Relaxed structures: In0.4375Ga0.5625As0.6875Sb0.3125/In0.4375Al0.5Ga0.0625As0.1875Sb0.8125 on GaSb(001)

Each layer is strained to the substrate's lattice, and an alloy is one quasirandom cell.

Bulk In0.4375Ga0.5625As0.6875Sb0.3125, strained in its (001) plane (11 As, 9 Ga, 7 In and 5 Sb atoms), relaxed in r2SCAN+rVV10:
32
Lattice="8.6394 0 0 0 8.6394 0 0 0 11.709" pbc="T T T"
Ga 0.046 4.302 0.476
In 0.109 0.031 0.584
Ga 4.283 4.188 0.59
Ga 4.189 0.143 0.695
Sb 6.517 4.321 1.966
Sb 2.125 4.225 2.086
Sb 6.411 8.63 2.121
As 2.206 0.106 2.221
Ga 2.072 2.125 3.652
In 6.598 2.213 3.741
In 2.172 6.517 3.723
In 6.466 6.413 3.806
As 0.141 2.238 5.19
Sb 4.213 2.238 5.181
As 0.018 6.388 5.293
As 4.3 6.384 5.318
Ga 0.058 4.273 6.645
In 0.039 0.038 6.669
Ga 4.269 4.36 6.725
In 4.288 8.587 6.769
As 6.489 4.215 7.973
As 2.149 4.323 8.082
As 6.511 0.11 8.159
As 2.127 -0.001 8.264
Ga 2.158 2.206 9.489
Ga 6.466 2.197 9.485
Ga 2.078 6.434 9.45
In 6.555 6.442 9.457
As 0.007 2.253 10.788
As 4.293 2.161 10.868
As 0.117 6.399 10.89
Sb 4.202 6.493 10.987

Bulk In0.4375Al0.5Ga0.0625As0.1875Sb0.8125, strained in its (001) plane (8 Al, 3 As, 1 Ga, 7 In and 13 Sb atoms), relaxed in r2SCAN+rVV10:
32
Lattice="8.6394 0 0 0 8.6394 0 0 0 12.6859" pbc="T T T"
Al 4.264 4.445 0.688
Al 0.05 4.352 0.796
In 4.199 8.544 0.781
Al 0.163 8.592 0.895
Sb 6.444 4.372 2.178
Sb 6.558 8.601 2.279
Sb 2.191 4.364 2.367
As 2.103 8.599 2.456
Ga 2.141 2.092 3.813
In 6.502 2.198 3.889
Al 2.224 6.564 3.914
In 6.408 6.455 4.017
Sb 4.211 2.14 5.425
As 4.18 6.496 5.415
Sb 0.109 2.232 5.54
Sb 0.116 6.406 5.519
In 4.244 4.413 7.04
In 4.259 8.54 7.064
Al 0.058 4.352 7.156
In 0.037 8.611 7.19
Sb 6.526 4.434 8.691
Sb 2.099 4.352 8.823
Sb 6.426 8.511 8.801
Sb 2.198 8.603 8.924
Al 2.149 2.185 10.336
In 6.503 2.172 10.345
Al 2.25 6.445 10.445
Al 6.395 6.45 10.455
Sb 4.222 2.244 11.926
As 4.299 6.399 11.851
Sb 0.032 6.496 11.93
Sb 0.114 2.131 12.026

A superlattice of the two layers (12 Al, 20 As, 15 Ga, 21 In and 28 Sb atoms), relaxed in r2SCAN:
96
Lattice="8.6394 0 0 0 8.6394 0 0 0 36.5909" pbc="T T T"
Ga 0.064 4.323 0.511
Ga 4.199 4.413 0.464
In 0.112 0.002 0.705
Ga 4.138 8.578 0.676
Sb 6.452 4.362 1.878
Sb 2.139 4.28 2.103
Sb 6.356 8.586 2.126
As 2.222 0.042 2.281
Ga 2.112 2.127 3.625
In 6.532 2.236 3.66
In 6.462 6.383 3.814
In 2.16 6.502 3.811
As 0.112 2.25 5.103
Sb 4.211 2.246 5.194
As 4.312 6.375 5.349
As 8.631 6.389 5.324
In 0.027 0.071 6.647
Ga 0.049 4.257 6.624
Ga 4.271 4.356 6.743
In 4.293 8.59 6.775
As 6.493 4.205 7.964
As 2.139 4.312 8.069
As 6.515 0.113 8.16
As 2.12 0.003 8.256
Ga 2.076 6.422 9.443
In 6.556 6.432 9.443
Ga 2.156 2.212 9.487
Ga 6.47 2.203 9.473
As 0 2.261 10.772
As 4.305 2.18 10.856
As 0.111 6.386 10.879
Sb 4.209 6.474 10.986
In 0.102 0.033 12.247
Ga 0.031 4.296 12.185
Ga 4.311 4.177 12.342
Ga 4.201 0.157 12.354
Sb 6.416 0.001 13.785
As 2.212 0.121 13.843
Sb 2.111 4.198 13.785
Sb 6.549 4.303 13.753
Ga 2.068 2.079 15.339
In 2.184 6.549 15.316
In 6.659 2.145 15.499
In 6.501 6.474 15.52
Sb 4.211 2.22 16.848
As 4.266 6.434 16.936
As 0.207 2.106 16.989
As 0.105 6.517 16.97
Al 0.122 4.334 18.227
Al 4.242 4.41 18.309
Al 0.186 8.608 18.369
In 4.195 8.588 18.465
Sb 6.515 4.345 19.649
Sb 6.62 8.62 19.821
Sb 2.157 4.345 19.936
As 2.053 8.609 20.028
Ga 2.118 2.085 21.381
In 6.555 2.216 21.422
In 6.446 6.432 21.502
Al 2.209 6.561 21.455
Sb 4.235 2.142 22.928
As 4.206 6.49 22.909
Sb 0.117 2.233 23.118
Sb 0.116 6.399 23.064
In 4.249 4.412 24.549
In 4.268 8.537 24.569
Al 0.059 4.358 24.702
In 0.032 8.599 24.735
Sb 6.524 4.434 26.212
Sb 2.108 4.352 26.344
Sb 6.42 8.509 26.331
Sb 2.207 8.606 26.446
Al 2.14 2.19 27.863
In 6.514 2.176 27.863
Al 2.248 6.442 27.96
Al 6.4 6.443 27.969
As 4.303 6.391 29.341
Sb 4.227 2.256 29.428
Sb 0.029 6.486 29.454
Sb 0.108 2.145 29.569
Al 4.278 4.454 30.871
In 4.203 8.54 30.926
Al 0.036 4.364 31.044
Al 0.161 8.586 31.097
Sb 6.41 4.395 32.425
Sb 6.53 8.584 32.451
Sb 2.225 4.373 32.556
As 2.135 8.591 32.611
Ga 2.185 2.078 33.955
In 6.418 2.165 34.069
Al 2.252 6.579 34.092
In 6.317 6.501 34.26
Sb 0.108 2.198 35.574
Sb 0.109 6.446 35.615
Sb 4.166 2.113 35.688
As 4.117 6.554 35.744
